Relaxed surfaces of Ba6Bi3O (Cmc21)

Miller indices refer to the conventional cell with roughly a = 13.7 Å, b = 17.0 Å, c = 8.2 Å. A slab's termination, or an adsorbate's site, needn't be the most stable one. Unless it was free, the lattice is the bulk crystal's, which may come from another functional.

A (110) slab with Ba16BiO5 beyond the crystal's formula (58 Ba, 22 Bi and 12 O atoms, net moment 8.6 μB), relaxed in r2SCAN+rVV10:
92
Lattice="10.7534 0 0 0 16.0526 0 0 0 41.2945" pbc="T T F"
Ba 8.131 4.416 8.229
Ba 5.016 8.55 8.689
Ba 7.51 12.367 8.826
O 9.913 3.548 9.417
O 6.502 10.279 9.524
Ba 10.267 1.234 9.742
Ba 8.521 8.795 10.124
Ba 1.072 11.383 10.588
Bi 6.544 5.922 10.923
Ba 3.995 3.285 10.978
Ba 0.058 5.022 11.193
Ba 4.943 11.531 11.52
O 2.419 4.735 12.16
O 2.627 12.454 12.155
Ba 2.436 14.98 12.33
Ba 3.319 7.094 12.46
Bi 0.025 8.69 12.964
Ba 7.643 15.23 13.054
Bi 10.366 1.551 13.221
Ba 7.497 3.482 13.674
Bi 4.745 1.274 13.947
Ba 7.58 7.338 13.978
Ba 8.403 11.285 14
Ba 2.114 3.645 14.413
Bi 5.08 9.62 14.361
Ba 2.085 11.416 14.411
Ba 0.182 15.593 16.208
Ba 0.086 7.486 16.454
Bi 8.038 13.668 16.46
Ba 4.907 15.212 16.711
Bi 7.999 5.271 16.81
Ba 4.936 7.199 16.986
Ba 5.208 3.178 17.122
Ba 5.542 11.284 17.357
Bi 2.409 13.017 17.615
Bi 2.344 5.063 17.798
Ba 10.19 11.166 18.303
Ba 10.25 3.146 18.449
O 10.535 0.595 18.521
O 10.552 8.643 18.702
Ba 8.42 15.535 19.365
Ba 8.423 7.554 19.559
Bi 5.158 1 19.789
Bi 5.159 9.043 19.983
Ba 1.619 15.723 19.992
Ba 1.611 7.747 20.181
Ba 2.9 11.759 21.139
Ba 2.908 3.692 21.248
Bi 10.089 13.04 21.278
Bi 10.133 5.036 21.529
Ba 6.841 3.532 21.746
Ba 6.858 11.544 21.903
O 4.7 12.679 22.609
O 4.755 4.597 22.719
Ba 5.093 15.208 22.857
Ba 5.017 7.145 22.992
Bi 2.13 0.965 23.561
Bi 2.157 9.11 23.59
Ba 9.783 15.308 23.879
Ba 10.022 7.203 24.216
Ba 10.308 11.228 24.325
Ba 10.393 3.17 24.562
Bi 7.242 9.298 24.627
Bi 7.263 1.627 24.665
Ba 4.395 11.564 24.887
Ba 4.374 3.502 25.009
Ba 2.451 15.49 26.842
Ba 2.403 7.664 26.909
Bi 10.23 13.664 26.899
Ba 6.9 15.327 27.171
Bi 10.502 5.314 27.348
Ba 7.708 11.407 27.379
Ba 7.763 7.523 27.729
Bi 4.911 5.538 27.983
Ba 7.634 3.187 28.157
Bi 4.514 12.783 28.349
Ba 1.216 11.157 28.829
Ba 2.081 2.994 28.922
O 1.909 0.463 29.103
O 2.11 8.793 29.15
Ba 10.344 15.594 29.728
Ba 4.445 9.141 30.129
Ba 0.527 7.346 30.329
Bi 8.777 10.024 30.428
Ba 3.479 15.479 30.67
Ba 6.775 12.895 31.192
Ba 5.031 5.291 31.465
O 5.39 7.603 31.818
O 8.804 14.371 31.773
Ba 7.82 0.417 32.462
Ba 10.304 12.65 32.605
Ba 7.147 8.462 33.051

A (110) slab with Ba16Bi2O4 beyond the crystal's formula (52 Ba, 20 Bi and 10 O atoms, net moment 7.3 μB), relaxed in r2SCAN+rVV10:
82
Lattice="10.7534 0 0 0 16.0526 0 0 0 40.7325" pbc="T T F"
Ba 5.951 15.956 8.924
Ba 10.034 0.603 9.579
O 7.832 0.027 10.216
Ba 0.634 11.927 10.594
Ba 4.372 3.862 11.004
Ba 0.099 4.809 10.999
Ba 4.652 11.847 11.072
O 2.376 5.097 11.861
O 2.53 12.683 11.958
Ba 2.983 7.572 12.056
Ba 2.606 15.285 12.204
Ba 7.665 15.49 12.612
Bi 10.673 9.125 12.791
Bi 10.689 1.623 12.864
Ba 7.579 7.35 13.21
Bi 4.839 1.594 13.73
Ba 7.909 3.384 13.949
Bi 5.057 9.773 13.878
Ba 8.221 11.448 13.85
Ba 2.197 3.936 14.188
Ba 2.075 11.656 14.219
Ba 0.083 15.852 16.014
Ba 0.042 7.731 16.142
Bi 8.062 13.768 16.41
Ba 5.056 15.535 16.489
Bi 7.95 5.727 16.552
Ba 4.933 7.495 16.598
Ba 5.308 3.439 16.927
Ba 5.447 11.502 16.972
Bi 2.448 13.388 17.326
Bi 2.38 5.314 17.491
Ba 10.212 3.441 18.13
Ba 10.278 11.468 18.095
O 10.574 0.901 18.324
O 10.565 8.926 18.403
Ba 8.429 15.897 19.176
Ba 8.424 7.902 19.305
Bi 5.121 1.291 19.6
Bi 5.127 9.339 19.635
Ba 1.638 16.03 19.765
Ba 1.628 7.994 19.853
Ba 2.908 12.028 20.867
Ba 2.865 3.974 20.978
Bi 10.174 13.355 21.073
Bi 10.125 5.304 21.169
Ba 6.821 3.85 21.511
Ba 6.869 11.926 21.481
O 4.707 12.951 22.328
O 4.698 4.907 22.416
Ba 5.05 7.445 22.645
Ba 5 15.497 22.607
Bi 2.138 9.351 23.275
Bi 2.073 1.336 23.383
Ba 9.825 15.528 23.724
Ba 9.97 7.45 23.846
Ba 10.337 11.524 24.13
Bi 7.326 9.73 24.201
Bi 7.208 1.742 24.307
Ba 10.22 3.486 24.259
Ba 4.48 11.758 24.596
Ba 4.434 3.806 24.719
Ba 2.454 15.679 26.507
Ba 2.314 7.958 26.561
Ba 7.376 7.415 26.831
Bi 10.221 13.809 26.834
Ba 7.05 15.461 26.854
Bi 10.432 5.601 27.026
Ba 7.708 11.379 27.525
Bi 4.584 5.654 27.862
Bi 4.604 13.136 27.952
Ba 7.592 3.449 28.117
Ba 1.926 3.252 28.537
Ba 1.527 11.603 28.67
O 1.996 0.65 28.769
O 2.141 9.131 28.877
Ba 10.623 15.869 29.649
Ba 0.157 7.889 29.749
Ba 4.425 8.875 29.731
Ba 3.893 15.949 30.132
O 7.434 4.053 30.509
Ba 5.241 4.654 31.151
Ba 9.321 3.926 31.793

A (110) slab with Ba18Bi2O4 beyond the crystal's formula (54 Ba, 20 Bi and 10 O atoms, net moment 8.4 μB), relaxed in r2SCAN+rVV10:
84
Lattice="10.7534 0 0 0 16.0526 0 0 0 41.2945" pbc="T T F"
Ba 8.307 5.626 9.483
Ba 9.32 9.541 9.991
Ba 5.36 8.227 10.243
O 7.748 7.72 10.51
Ba 0.887 3.107 10.803
Ba 4.548 12.201 11.271
Ba 4.758 3.64 11.443
Ba 0.164 13.293 11.591
O 2.512 4.299 12.213
O 2.502 13.162 12.343
Ba 1.999 6.843 12.374
Ba 3.207 15.569 12.723
Ba 7.89 7.321 13.175
Bi 10.603 9.67 13.174
Bi 10.735 0.773 13.32
Bi 4.804 9.325 13.622
Ba 7.532 15.253 13.681
Ba 8.404 3.388 13.793
Ba 7.826 11.353 14.282
Bi 5.29 1.767 14.433
Ba 2.294 11.725 14.442
Ba 2.123 3.447 14.576
Ba 0.143 7.705 16.264
Bi 8.116 5.501 16.537
Ba 5.061 7.349 16.585
Ba 10.742 15.42 16.572
Ba 4.865 15.389 17.046
Ba 5.26 11.231 17.085
Bi 7.821 13.583 17.109
Ba 5.501 3.4 17.459
Bi 2.497 5.225 17.627
Bi 2.371 13.121 17.789
Ba 10.335 3.26 18.308
Ba 10.191 11.275 18.485
O 10.555 8.754 18.59
O 10.506 0.725 18.747
Ba 8.403 7.624 19.302
Bi 5.145 9.125 19.778
Ba 8.433 15.8 19.829
Ba 1.653 7.82 19.992
Bi 5.12 1.126 20.066
Ba 1.608 15.896 20.233
Ba 2.907 11.846 21.148
Ba 2.899 3.86 21.174
Bi 10.137 5.094 21.256
Ba 6.866 11.754 21.593
Bi 10.199 13.227 21.61
Ba 6.894 3.692 21.849
O 4.726 4.797 22.568
O 4.777 12.763 22.584
Ba 5.053 7.32 22.819
Ba 5.019 15.27 23.138
Bi 2.026 9.128 23.483
Bi 2.158 1.223 23.687
Ba 9.715 7.392 23.786
Ba 10.346 3.427 24.414
Ba 10.096 15.346 24.375
Bi 7.305 9.772 24.508
Bi 7.382 1.486 24.58
Ba 10.383 11.382 24.62
Ba 4.517 3.623 24.844
Ba 4.367 11.525 24.779
Ba 2.363 7.625 26.685
Bi 10.033 5.986 26.952
Ba 6.809 7.436 27.09
Ba 2.459 16.026 27.106
Bi 4.819 13.581 27.524
Bi 10.463 13.531 27.587
Ba 7.517 15.668 27.583
Ba 7.703 3.466 27.661
Ba 7.444 11.333 27.982
Bi 4.465 4.977 28.119
Ba 1.228 3.745 28.753
Ba 2.348 11.19 28.768
O 1.942 8.64 29
O 2.168 1.407 29.248
Ba 10.489 7.942 29.825
Ba 0.247 0.248 30.238
Ba 4.329 1.994 30.239
Ba 3.607 7.52 30.409
O 7.304 11.913 30.635
Ba 5.466 13.58 30.923
Ba 9.68 12.563 30.986
Ba 6.985 9.851 31.746

A (221) slab (36 Ba, 18 Bi and 6 O atoms, net moment 2.5 μB), relaxed in r2SCAN+rVV10 with the first 20 atoms held:
60
Lattice="10.7534 0 0 2.2637 19.1885 0 0 0 27.9607" pbc="T T F"
Ba 2.767 5.041 12.297
Ba 2.105 9.159 12.603
Ba 4.993 14.188 12.953
Ba 10.912 13.635 13.092
Ba 8.024 9.252 13.165
Bi 2.411 16.451 13.434
Bi 2.88 1.829 13.786
Ba 10.25 18.424 13.838
O 2.419 7.012 13.924
Bi 4.904 10.812 14.014
Bi 8.113 15.589 14.044
Ba 10.132 3.111 14.305
Bi 7.873 6.031 14.695
Ba 6.171 2.842 14.923
Ba 5.419 17.734 14.864
O 8.334 1.514 14.994
Bi 10.606 10.597 15.047
Ba 4.583 7.478 15.17
Ba 11.375 7.019 15.663
Ba 7.598 12.421 15.652
Ba 5.161 17.773 7.915
Ba 2.298 2.639 8.24
Ba 5.043 7.174 8.269
Ba 8.186 2.239 8.604
Ba 10.794 6.906 8.559
Bi 2.468 9.258 9.174
O 2.669 0.439 9.449
Bi 5.096 14.75 9.496
Bi 7.96 8.737 9.586
Ba 10.374 11.547 9.579
Bi 5.206 3.972 9.678
Ba 12.423 15.537 9.976
Ba 5.335 11.209 10.111
Bi 10.206 18.454 10.245
O 10.646 13.838 10.544
Ba 8.458 15.3 10.501
Bi 10.662 3.838 10.557
Ba 4.728 0.726 10.932
Ba 0.718 0.253 11.184
Ba 7.763 5.62 11.309
Ba 2.752 11.787 16.74
Ba 2.248 16.068 16.992
Ba 2.576 1.732 17.324
Ba 7.922 15.741 17.518
Ba 8.697 1.361 17.585
Bi 10.942 4.134 17.743
Ba 7.904 5.884 18.246
Bi 2.94 8.525 18.2
O 2.392 13.889 18.336
Bi 5.582 3.107 18.492
Bi 5.081 17.62 18.467
Ba 9.959 9.623 18.555
O 8.02 8.241 18.917
Bi 10.49 17.409 18.992
Bi 7.899 12.529 19.169
Ba 2.939 5.358 19.38
Ba 6.106 9.51 19.529
Ba 4.621 14.182 19.485
Ba 11.173 13.992 19.837
Ba 7.713 19.149 20.099

A (111) slab (24 Ba, 12 Bi and 4 O atoms, net moment 3.2 μB), relaxed in r2SCAN+rVV10 with the first 14 atoms held:
40
Lattice="10.7534 0 0 2.2637 13.2262 0 0 0 27.6435" pbc="T T F"
Bi 2.411 5.186 11.514
Bi 8.113 4.171 11.802
Ba 7.598 0.648 12.265
Ba 10.25 6.913 12.55
Ba 5.031 12.901 13.027
Ba 5.419 5.921 13.289
Bi 5.144 9.376 13.364
Ba 12.395 10.413 14.279
O 10.598 8.677 14.398
Ba 2.105 3.456 14.685
Ba 8.434 9.953 14.773
O 2.419 0.992 15.217
Ba 8.024 3.357 15.246
Bi 10.137 13.037 15.618
Ba 1.603 5.841 8.112
O 10.543 4.399 8.387
Ba 4.4 11.978 8.371
Ba 8.431 5.431 8.464
Ba 10.361 11.702 8.672
O 4.666 9.829 9.196
Bi 10.186 8.364 9.262
Bi 7.34 12.879 10.077
Ba 10.892 2.765 10.164
Ba 6.819 9.391 10.208
Ba 4.958 3.104 10.312
Ba 2.889 8.962 10.56
Bi 12.82 12.472 11.06
Ba 4.68 1.049 16.374
Bi 4.938 4.661 16.631
Ba 10.888 7.597 16.74
Ba 4.821 8.194 16.663
Ba 0.736 0.444 17.042
Bi 10.614 4.089 17.414
Bi 2.283 10.181 17.936
Bi 7.864 8.96 18.239
Ba 7.635 5.532 18.742
Ba 9.887 11.681 18.783
Ba 2.807 3.922 19.293
Bi 3.616 0.653 19.557
Ba 5.187 10.683 19.886

A (131) slab (36 Ba, 18 Bi and 6 O atoms, net moment 3.3 μB), relaxed in r2SCAN+rVV10 with the first 20 atoms held:
60
Lattice="13.4185 0 0 -2.0026 15.5884 0 0 0 27.8911" pbc="T T F"
Ba 12.355 3.671 12.238
Ba -0.053 10.184 12.339
Ba 8.543 1.38 12.492
Bi 3.306 9.755 13.081
Ba 2.333 6.174 13.163
Bi 3.477 15.412 13.407
O 10.341 2.919 13.516
Ba 6.761 9.074 13.465
Ba 1.921 0.253 13.603
Bi 12.134 7.099 13.644
Ba 8.391 12.852 14.208
Ba 9.248 5.04 14.388
Bi -1.495 12.707 14.447
Bi 5.732 5.89 14.628
Ba 2.006 12.515 14.934
Bi 1.141 3.234 15.191
O 8.001 10.541 15.186
Ba 4.663 2.671 15.345
Ba 10.376 9.69 15.474
Ba 11.234 1.877 15.653
Ba 8.503 5.155 7.961
Ba 5.363 14.529 8.029
Ba 1.54 12.313 8.468
Bi 11.749 4.725 8.809
Ba 11.09 1.374 8.875
Ba 8.386 10.901 8.92
Ba 1.765 4.495 9.178
Bi 11.866 10.736 9.176
O 3.333 13.899 9.201
Bi 7.326 2.252 9.261
Ba 3.827 8.223 9.915
Ba 4.358 0.452 10.132
Bi 7.343 7.729 10.128
Bi 0.94 1.288 10.353
Ba 10.905 7.626 10.387
O 3.202 5.887 10.748
Bi 7.701 13.901 10.745
Ba 11.27 13.617 10.966
Ba 5.551 4.854 11.164
Ba 4.324 12.696 11.318
Ba 3.898 8.484 16.452
Ba 4.876 14.99 16.631
Ba -0.145 6.401 16.989
Bi 8.241 14.514 17.411
Ba 7.123 10.973 17.644
Ba 7.025 4.896 17.712
O 2.127 7.387 17.892
Bi 3.584 11.922 17.922
Bi 10.455 4.451 18.024
Ba 11.565 13.227 17.953
Ba 1.358 1.691 18.436
Bi 11.729 9.69 18.65
Bi 5.125 1.997 18.804
O -0.287 14.948 18.786
Ba 3.424 5.59 19.009
Ba 8.822 1.622 19.197
Bi 6.153 7.881 19.161
Ba 1.648 9.31 19.403
Ba 1.837 14.42 19.668
Ba 9.593 7.373 19.863

A (110) slab (12 Ba, 6 Bi and 2 O atoms, net moment 1.8 μB), relaxed in r2SCAN+rVV10 with the first 8 atoms held:
20
Lattice="8.0263 0 0 0 10.7534 0 0 0 24.269" pbc="T T F"
O 7.102 8.334 10.181
Ba 0.148 6.171 10.968
Bi 6.704 2.88 11.364
Ba 0.035 10.132 11.632
Ba 4.048 0.622 12.637
Bi 2.691 7.873 12.905
Ba 4.161 4.583 13.301
O 3.089 2.419 14.088
Ba 0.346 8.638 7.978
Ba 0.578 2.704 8.389
Bi 2.385 5.679 8.364
Ba 4.566 2.93 8.6
Bi 2.643 0.171 9.288
Ba 4.52 8.052 9.901
Ba 0.507 2.702 14.368
Bi 6.656 10.583 14.981
Ba 0.553 7.823 15.669
Bi 6.399 5.075 15.905
Ba 4.591 8.05 15.88
Ba 4.36 2.116 16.291

A (221) slab (36 Ba, 18 Bi and 6 O atoms, net moment 4.7 μB), relaxed in r2SCAN+rVV10 with the first 22 atoms held:
60
Lattice="10.7534 0 0 2.2637 19.1885 0 0 0 28.6856" pbc="T T F"
Ba 5.031 17.515 11.991
Ba 2.105 2.444 12.297
Ba 4.993 7.473 12.647
Ba 10.912 6.921 12.786
Ba 8.024 2.538 12.859
Bi 2.411 9.736 13.128
Ba 10.25 11.709 13.532
Bi 5.144 14.303 13.48
O 2.419 0.297 13.618
Bi 4.904 4.097 13.708
Bi 8.113 8.875 13.738
Ba 12.395 15.585 13.999
Bi 10.137 18.505 14.389
Ba 5.419 11.019 14.558
Ba 8.434 15.316 14.617
Bi 10.606 3.883 14.741
O 10.598 13.988 14.688
Ba 4.583 0.763 14.864
Ba 7.598 5.706 15.346
Ba 0.622 0.304 15.357
Ba 2.767 5.041 16.388
Ba 2.105 9.159 16.694
Ba 5.103 0.478 7.92
Ba 4.451 15.147 7.943
Ba 10.669 0.183 8.228
Ba 10.391 14.836 8.365
Bi 2.434 2.399 8.844
Ba 10.485 4.873 9.214
Bi 7.956 2.118 9.311
Bi 5.157 7.85 9.288
Bi 7.413 16.49 9.318
O 4.692 13.356 9.383
Ba 5.215 4.442 9.705
Ba 1.774 8.836 9.663
Bi 10.262 11.795 9.923
Ba 8.486 8.683 10.086
O 10.636 7.163 10.231
Bi 2.097 16.463 10.308
Ba 6.825 13.101 10.457
Ba 2.915 12.862 10.935
Ba 9.928 18.157 11.013
Ba 4.903 14.216 16.984
Ba 8.001 9.226 17.25
Ba 10.831 13.829 17.235
Bi 2.441 16.541 17.427
Bi 2.924 1.832 17.938
Ba 10.214 18.381 17.932
O 2.361 7.04 18.091
Ba 10.009 2.956 18.229
Bi 4.949 10.804 18.175
Bi 7.83 15.758 18.183
O 8.066 1.578 18.574
Bi 7.959 5.909 18.844
Bi 10.603 10.728 19.012
Ba 6.153 2.825 19.143
Ba 4.619 7.383 19.213
Ba 5.142 17.801 19.159
Ba 11.239 7.23 19.707
Ba 7.577 12.642 19.762
Ba 2.761 11.404 20.683

A (241) slab (48 Ba, 24 Bi and 8 O atoms, net moment 3.8 μB), relaxed in r2SCAN+rVV10 with the first 31 atoms held:
80
Lattice="13.4185 0 0 2.7984 20.7952 0 0 0 28.7699" pbc="T T F"
Bi 12.557 16.896 12.185
Ba 12.355 1.462 12.457
Ba 6.761 7.002 12.531
Ba 8.391 10.852 12.469
Ba 2.66 16.378 12.453
Bi 11.923 10.76 12.733
Ba 2.333 4.103 12.84
Ba 9.231 15.665 12.92
Bi 12.134 5.108 13.118
Ba 2.006 10.674 13.249
Ba 11.341 20.07 13.183
O 10.341 0.993 13.865
O 8.001 8.796 13.907
Ba 9.248 3.249 14.274
Bi 5.732 4.131 14.332
Ba 10.376 8.023 14.367
Ba 4.748 13.403 14.449
Bi 8.278 18.739 14.403
Ba 4.719 19.199 14.505
Bi 8.107 13.138 15.264
Bi 1.141 1.65 15.437
Ba 4.663 1.132 15.705
Ba 3.737 7.012 15.709
Ba 13.192 16.402 15.721
Ba 11.562 12.552 15.782
Bi 3.305 16.31 15.985
Ba 7.134 9.653 16.092
Ba 11.234 0.42 16.172
Ba 13.344 4.824 16.435
Bi 3.516 10.658 16.369
Ba 6.807 16.224 16.5
Ba 8.049 7.799 7.856
Ba 8.514 1.897 8.022
Bi 11.423 7.879 8.322
Bi 11.793 1.745 8.897
Ba 10.845 11.098 9.038
Bi 7.419 10.962 9.143
Ba 1.776 1.503 9.328
Ba 3.802 5.344 9.272
Ba 10.311 16.627 9.304
Ba 4.168 10.16 9.511
Bi 7.247 4.793 9.609
Ba 13.914 19.243 9.652
Bi 10.022 20.137 9.829
Ba 10.793 4.895 9.852
Ba 6.6 14.308 10.023
O 3.189 3.251 10.557
O 8.271 16.165 10.569
Ba 7.145 18.414 11.032
Bi 3.412 13.129 11.131
Bi 3.751 19.454 11.148
Ba 13.282 7.862 11.171
Ba 5.501 2.256 11.252
Ba 13.342 13.642 11.373
Bi 3.311 7.611 11.963
O 12.767 14.427 17.226
O 1.726 6.589 17.262
Ba 15.183 13.52 17.469
Bi 10.618 9.636 17.564
Ba 6.625 3.998 17.736
Ba 14.094 8.85 17.687
Ba 9.713 18.857 17.662
Bi 10.198 3.71 17.777
Bi 13.043 18.761 18.475
Bi 5.959 7.292 18.622
Ba 8.432 12.464 18.817
Ba 1.753 0.903 18.953
Bi 5.35 0.945 19.226
Ba 9.414 6.883 19.153
Ba 2.927 17.7 19.251
Ba 2.761 5.924 19.403
Ba 12.276 15.346 19.499
Ba 8.879 1.012 19.599
Bi 8.462 16.032 19.596
Ba 4.593 10.557 19.709
O 4.67 19.439 19.775
O 6.349 12.166 19.959
Bi 2.333 14.443 20.663
Ba 6.731 18.942 20.785
Ba 5.701 14.192 21.062

A (131) slab (36 Ba, 18 Bi and 6 O atoms, net moment 2.1 μB), relaxed in r2SCAN+rVV10 with the first 22 atoms held:
60
Lattice="13.4185 0 0 -2.0026 15.5884 0 0 0 28.6335" pbc="T T F"
Ba 5.575 4.94 12.058
Ba 4.43 12.716 12.238
Ba 12.355 3.671 13.16
Ba -0.053 10.184 13.261
Ba 8.543 1.38 13.414
Bi 3.306 9.755 14.003
Ba 2.333 6.174 14.085
Bi 3.477 15.412 14.329
O 10.341 2.919 14.438
Ba 6.761 9.074 14.387
Ba 1.921 0.253 14.525
Bi 12.134 7.099 14.566
Ba 8.391 12.852 15.13
Ba 9.248 5.04 15.31
Bi -1.495 12.707 15.369
Bi 5.732 5.89 15.55
Ba 2.006 12.515 15.856
Bi 1.141 3.234 16.113
O 8.001 10.541 16.108
Ba 4.663 2.671 16.267
Ba 10.376 9.69 16.396
Ba 11.234 1.877 16.575
Ba -0.321 7.967 8.163
Ba 8.473 5.24 8.804
Ba 5.443 14.599 8.952
Ba 1.614 12.386 9.383
Bi 11.813 5.088 9.649
Ba 11.056 1.529 9.787
Bi 11.918 10.62 9.922
Ba 8.323 10.95 10.045
Ba 1.855 4.513 10.081
O 3.397 13.944 10.146
Bi 7.34 2.35 10.191
Ba 3.689 8.218 10.768
Bi 7.168 7.746 10.857
Ba 4.392 0.479 11.062
Bi 0.921 1.29 11.251
Ba 10.551 7.766 11.619
O 3.211 5.844 11.701
Bi 7.755 14.091 11.659
Ba 11.26 13.55 11.837
Ba 3.818 8.361 17.469
Ba 4.859 14.797 17.561
Ba -0.207 6.457 17.898
Bi 8.215 14.599 18.314
O 1.736 7.744 18.534
Ba 7.155 10.996 18.569
Bi 10.016 4.436 18.8
Bi 3.573 11.852 18.816
Ba 11.541 13.302 18.855
Ba 6.444 5.076 18.965
Ba 1.721 1.694 19.32
Bi 5.329 1.675 19.635
Bi 11.588 9.811 19.648
O -0.217 14.958 19.69
Bi 6.145 8.167 20.202
Ba 8.83 1.574 20.29
Ba 1.567 9.305 20.271
Ba 1.84 14.213 20.622
Ba 9.43 7.449 20.739

A (312) slab (48 Ba, 24 Bi and 8 O atoms, net moment 4 μB), relaxed in r2SCAN+rVV10 with the first 29 atoms held:
80
Lattice="13.4185 0 0 1.1727 22.9257 0 0 0 27.6187" pbc="T T F"
Ba 8.971 11.817 11.997
Ba 5.172 19.775 12.365
Ba 13.273 3.816 12.566
Bi 7.939 8.49 12.644
Ba 2.468 13.343 12.674
O 6.065 22.134 12.658
Bi 12.487 11.865 12.88
Ba 2.878 0.662 12.956
Ba 11.743 20.324 13.017
Bi 3.309 4.401 13.086
Ba 11.498 8.444 13.113
Ba 6.668 5.242 13.251
Ba 7.596 16.287 13.348
Bi 11.097 16.81 13.372
Ba 1.211 17.083 13.431
Bi 1.846 20.652 13.499
Bi 6.086 13.188 13.705
Ba 9.657 2.116 13.799
Ba 4.876 9.86 13.82
O 12.032 2.664 14.511
Ba 7.157 21.998 14.947
Ba 2.185 7.03 15.314
Ba 11.459 13.997 15.515
Ba 12.899 0.598 15.623
O 3.078 9.389 15.608
Bi 6.125 18.671 15.594
Bi 10.673 22.046 15.829
Ba 1.064 10.843 15.905
Ba 8.756 7.579 15.966
Ba 0.695 4.627 8.139
O 2.848 5.065 8.978
Ba 10.604 1.549 9.132
Ba 6.787 9.564 9.495
Ba 2.722 16.406 9.644
Ba 4.065 3.212 9.782
Bi 11.034 21.247 9.797
Ba 13.704 10.373 9.913
Bi 0.749 1.565 9.951
O 7.579 11.695 10.041
Ba 5.872 13.359 10.095
Ba 1.122 21.119 10.066
Ba 9.42 18.175 10.169
Ba 9.571 5.91 10.282
Bi 6.076 16.997 10.296
Bi 12.914 6.965 10.4
Ba 2.985 6.926 10.535
Bi 3.587 10.547 10.58
Bi 7.737 2.907 10.806
Ba 12.577 14.795 10.876
Ba 7.891 22.477 10.935
O 1.486 15.442 11.53
Ba 9.684 18.693 15.973
Bi 1.473 14.565 16.09
Ba 4.768 15.451 16.076
Ba 4.582 3.524 16.232
Bi 8.085 4.113 16.397
Bi 12.306 7.794 16.395
Ba 11.729 4.247 16.497
Bi 3.094 0.515 16.602
Ba 7.713 12.223 16.771
Ba 3.013 20.157 16.79
O 10.127 12.839 17.478
Ba 4.071 9.314 18.012
O 14.348 19.549 17.97
Ba 11.001 10.608 18.317
Ba 13.851 17.233 18.277
Ba 8.729 1.384 18.351
Bi 3.108 5.711 18.56
Bi 7.586 9.272 18.655
Ba 12.572 20.897 18.745
Bi 12.057 1.66 18.943
Bi 6.248 14.424 19.024
Ba 6.929 17.769 19.031
Ba 6.586 5.952 19.136
Bi 10.475 17.689 19.112
Ba 1.918 2.346 19.277
Bi 1.014 10.737 19.435
Ba 2.826 13.652 19.39
Ba 9.733 14.339 19.445
Ba 13.739 7.419 19.543

A (021) slab (48 Ba, 24 Bi and 8 O atoms, net moment 3.5 μB), relaxed in r2SCAN+rVV10 with the first 22 atoms held:
80
Lattice="13.4185 0 0 -0.1884 23.3494 0 0 0 27.3836" pbc="T T F"
Ba 1.776 3.317 13.143
Ba 13.344 7.776 13.079
Ba 10.376 11.585 13.143
Ba 8.391 14.992 13.143
Ba 6.54 19.451 13.079
Ba 3.573 23.259 13.143
O 1.386 0.808 13.193
O 8.001 12.482 13.193
Bi 5.308 3.093 13.311
Bi 11.923 14.768 13.311
Bi 10.281 5.991 13.351
Bi 3.477 17.666 13.351
Ba 8.809 2.734 13.692
Ba 6.722 6.316 13.692
Ba 3.737 9.998 13.695
Ba 2.006 14.409 13.692
Ba -0.082 17.991 13.692
Ba 10.352 21.672 13.695
O 1.723 8.824 14.603
O 8.338 20.499 14.603
Ba 0.519 0.303 15.484
Ba 7.134 11.977 15.484
Ba 12.518 7.352 8.145
Ba 10.47 11.724 8.23
Ba 5.816 19.069 8.204
O 10.751 6.302 9.148
O 4.02 17.954 9.136
Ba 2.562 9.33 9.843
Ba 9.164 20.929 9.871
Ba 6.861 1.438 10.246
Ba 11.213 16.752 10.188
Ba 4.596 5.18 10.282
Ba 9.201 7.753 10.293
Ba 11.275 4.298 10.367
Ba 0.172 13.282 10.405
Ba 4.584 15.966 10.366
Ba 2.501 19.366 10.367
Bi 1.237 5.754 10.479
Bi 12.358 10.018 10.487
Bi 7.906 17.455 10.47
Bi 5.389 21.656 10.525
Ba 0.12 0.028 11.137
Bi 10.177 0.863 11.076
Bi 5.664 8.347 11.128
Ba 6.792 11.669 11.139
Bi 3.434 12.539 11.112
Bi 12.387 20.04 11.057
Ba 7.214 22.472 15.823
Bi 10.433 1.073 16.149
Ba 2.661 7.029 16.119
Ba 0.624 10.563 16.088
Ba 2.434 19.6 16.143
Ba 11.547 4.329 16.208
Ba 9.414 7.867 16.215
Bi 12.376 20.119 16.314
Bi 5.947 8.401 16.367
Bi 3.5 12.691 16.389
Bi 8.107 15.638 16.477
Ba 4.82 16.087 16.488
Bi 1.421 3.784 16.645
Bi 10.588 10.986 16.638
Ba 8.94 19.027 16.578
Bi 3.773 22.646 16.604
Ba 11.306 14.459 16.826
Ba 4.748 2.704 16.906
O 6.587 3.553 18.34
O 13.001 15.484 18.343
Ba 11.219 22.34 18.653
Ba 4.284 10.233 18.753
Ba 8.466 2.24 18.938
Ba 6.69 5.853 18.911
Ba 1.638 14.496 18.894
Ba 12.937 17.77 18.922
Bi 1.271 8.647 18.986
Bi 2.992 17.736 19.029
Bi 10.245 5.825 19.13
Bi 8.016 21.643 19.103
Ba 4.767 20.781 19.431
Ba 11.374 9.177 19.537
Ba 0.356 5.395 19.564

A (201) slab (24 Ba, 12 Bi and 4 O atoms, net moment 1.9 μB), relaxed in r2SCAN+rVV10 with the first 15 atoms held:
40
Lattice="13.4185 0 0 2.9868 13.0819 0 0 0 26.3087" pbc="T T F"
Ba 13.557 11.161 11.243
O 7.879 13.005 11.302
Bi 3.66 11.372 11.787
Ba 2.878 1.273 11.92
Ba 13.273 4.433 12.251
Bi 3.309 4.885 12.889
Ba 9.657 2.498 13.069
Ba 6.668 5.668 13.24
Bi 7.939 8.969 13.381
Ba 8.971 12.356 13.501
Ba 11.498 8.818 13.827
O 12.032 2.872 13.887
Bi 12.487 12.204 14.371
Ba 12.899 0.608 14.504
Ba 4.876 10.039 14.835
Ba 14.294 6.409 8.041
Ba 10.661 3.365 8.445
Ba 16.364 12.963 8.681
Bi 9.938 0.189 8.779
Bi 0.789 3.106 9.142
O 2.932 6.616 9.099
Ba 4.142 4.588 9.404
Ba 6.652 0.882 9.661
Bi 7.799 4.235 10.294
Ba 9.328 7.385 10.342
Ba 6.845 10.872 10.477
Bi 12.716 7.702 10.794
Ba 2.875 7.911 11.139
Bi 3.19 0.287 15.441
Ba 4.611 3.368 15.843
O 2.772 9.174 15.83
Bi 8.151 3.892 15.921
Ba 2.303 6.852 15.858
Ba 11.822 3.892 16.284
Ba 8.744 7.244 16.611
Bi 12.282 7.312 16.738
Ba 14.39 10.355 16.871
Ba 8.721 0.799 17.264
Bi 12.01 0.685 17.955
Ba 1.811 1.086 18.419
